Relaxed structures: Pm-3m VRh3(100) on Pm-3m SrTiO3(100)

1 cell of VRh3(100) on 1 of SrTiO3(100), with [001] along [010]; the film is strained by +3.5% and +3.5% in the plane and −3.1% along its normal. The learned potential PET-MAD placed the film on the substrate, for up to three pairs of terminations. DFT then relaxed up to 6 Å on each side of the interface, with the rest of the substrate held and the rest of the film rigid, and the same atoms of each slab alone.

The interface (15 O, 12 Rh, 5 Sr, 5 Ti and 4 V atoms), relaxed in r2SCAN+rVV10:
41
Lattice="3.902 0 0 0 3.902 0 0 0 46.08" pbc="T T F"
O 1.948 1.948 7.014
Sr 0.004 0.002 7.223
Ti 1.952 1.952 8.915
O 3.901 1.949 8.96
O 1.95 3.9 8.959
O 1.95 1.949 10.926
Sr 0.002 0.001 10.968
O 1.951 0 12.861
O 0 1.951 12.861
Ti 1.951 1.951 12.861
Sr 0 0 14.812
O 1.951 1.951 14.812
O 1.951 0 16.763
O 0 1.951 16.763
Ti 1.951 1.951 16.763
Sr 0 0 18.714
O 1.951 1.951 18.714
O 1.951 0 20.655
O 0 1.951 20.677
Ti 1.952 1.95 20.658
O 1.951 1.95 22.61
Sr 0.001 3.901 22.593
O 1.952 3.901 24.423
Ti 1.952 1.95 24.55
O 0.001 1.949 24.712
Rh 1.952 3.9 26.485
V 0.001 1.949 26.661
Rh 1.952 1.949 28.295
Rh 0.001 3.9 28.289
V 0.003 1.948 30.21
Rh 1.952 3.9 30.158
Rh 1.953 1.949 31.961
Rh 0.002 3.9 31.961
V 0.002 1.949 33.787
Rh 1.953 3.9 33.787
Rh 1.949 1.948 35.557
Rh 0 3.899 35.558
Rh 1.949 3.897 37.384
V 0.013 1.954 37.503
Rh 0.003 0.001 39.088
Rh 1.958 1.946 39.088

The strained slab of Pm-3m VRh3(100) alone (12 Rh and 4 V atoms), relaxed in r2SCAN+rVV10:
16
Lattice="3.902 0 0 0 3.902 0 0 0 25.92" pbc="T T F"
Rh 1.928 0.029 6.666
V 0.034 1.916 6.943
Rh 1.964 1.955 8.462
Rh 3.901 3.89 8.462
Rh 1.956 3.899 10.346
V 0.013 1.942 10.41
Rh 1.957 1.947 12.145
Rh 0.006 3.898 12.145
V 0.006 1.947 13.971
Rh 1.957 3.898 13.971
Rh 1.954 1.946 15.742
Rh 0.004 3.898 15.742
Rh 1.953 3.896 17.569
V 0.018 1.953 17.687
Rh 1.962 1.945 19.272
Rh 0.007 3.901 19.272

The interface (15 O, 12 Rh, 5 Sr, 5 Ti and 4 V atoms), relaxed in r2SCAN+rVV10:
41
Lattice="3.902 0 0 0 3.902 0 0 0 46.08" pbc="T T F"
O 1.948 1.948 6.928
Sr 0.004 0.002 7.137
Ti 1.952 1.952 8.829
O 3.901 1.949 8.874
O 1.95 3.9 8.873
O 1.95 1.949 10.84
Sr 0.002 0.001 10.882
O 1.951 0 12.775
O 0 1.951 12.775
Ti 1.951 1.951 12.775
Sr 0 0 14.726
O 1.951 1.951 14.726
O 1.951 0 16.677
O 0 1.951 16.677
Ti 1.951 1.951 16.677
Sr 0 0 18.628
O 1.951 1.951 18.628
O 1.951 0 20.575
O 0 1.951 20.575
Ti 1.951 1.951 20.572
O 1.951 1.951 22.52
Sr 0.001 3.902 22.523
O 1.952 0 24.416
O 0.001 1.951 24.416
Ti 1.951 1.951 24.456
Rh 1.952 0 26.499
Rh 0.001 1.951 26.499
V 0.001 0.001 28.126
Rh 1.952 1.951 28.238
Rh 1.952 0 30.088
Rh 0.001 1.951 30.088
V 0.001 0 31.853
Rh 1.952 1.951 31.853
Rh 1.952 0 33.679
Rh 0.001 1.951 33.679
V 3.896 0.001 35.413
Rh 1.953 1.949 35.496
Rh 0 1.947 37.349
Rh 1.949 3.899 37.348
V 0.003 0 38.918
Rh 1.949 1.945 39.168

The strained slab of Pm-3m VRh3(100) alone (12 Rh and 4 V atoms), relaxed in r2SCAN+rVV10:
16
Lattice="3.902 0 0 0 3.902 0 0 0 25.92" pbc="T T F"
Rh 0.003 1.95 6.645
Rh 1.955 3.901 6.645
V 0.005 3.901 8.21
Rh 1.954 1.95 8.348
Rh 0.003 1.95 10.198
Rh 1.953 3.901 10.198
Rh 1.954 1.95 11.951
V 0.003 3.901 11.951
Rh 0.003 1.95 13.778
Rh 1.954 3.901 13.778
V 3.898 0.001 15.511
Rh 1.956 1.949 15.595
Rh 0.002 1.946 17.447
Rh 1.951 3.898 17.447
V 0.005 0 19.017
Rh 1.952 1.944 19.267

The interface (15 O, 12 Rh, 5 Sr, 5 Ti and 4 V atoms), relaxed in r2SCAN+rVV10:
41
Lattice="3.902 0 0 0 3.902 0 0 0 46.08" pbc="T T F"
O 1.989 0.035 6.864
O 0.046 1.979 6.87
Ti 1.89 1.905 6.958
Sr 3.867 3.886 8.698
O 1.97 1.957 8.798
O 1.979 0.001 10.749
O 0.022 1.952 10.749
Ti 1.908 1.948 10.766
Sr 0 0 12.688
O 1.951 1.951 12.688
O 1.951 0 14.639
O 0 1.951 14.639
Ti 1.951 1.951 14.639
Sr 0 0 16.59
O 1.951 1.951 16.59
O 1.951 0 18.541
O 0 1.951 18.541
Ti 1.951 1.951 18.541
Sr 0.001 0.001 20.433
O 1.951 1.952 20.527
Ti 1.952 1.953 22.408
O 1.952 0.003 22.488
O 0.001 1.952 22.488
Sr 0.001 0.001 24.156
O 1.952 1.961 24.653
V 1.953 1.962 26.476
Rh 0.001 0.028 26.796
Rh 1.952 0.032 28.475
Rh 0.001 1.976 28.474
Rh 0.001 0.023 30.301
V 1.954 1.978 30.297
Rh 1.952 0.026 32.102
Rh 0.001 1.977 32.102
Rh 0.001 0.026 33.928
V 1.952 1.977 33.928
Rh 1.951 0.025 35.699
Rh 3.9 1.976 35.698
Rh 3.899 0.024 37.525
V 1.964 1.983 37.644
Rh 1.953 0.029 39.229
Rh 0.007 1.975 39.229
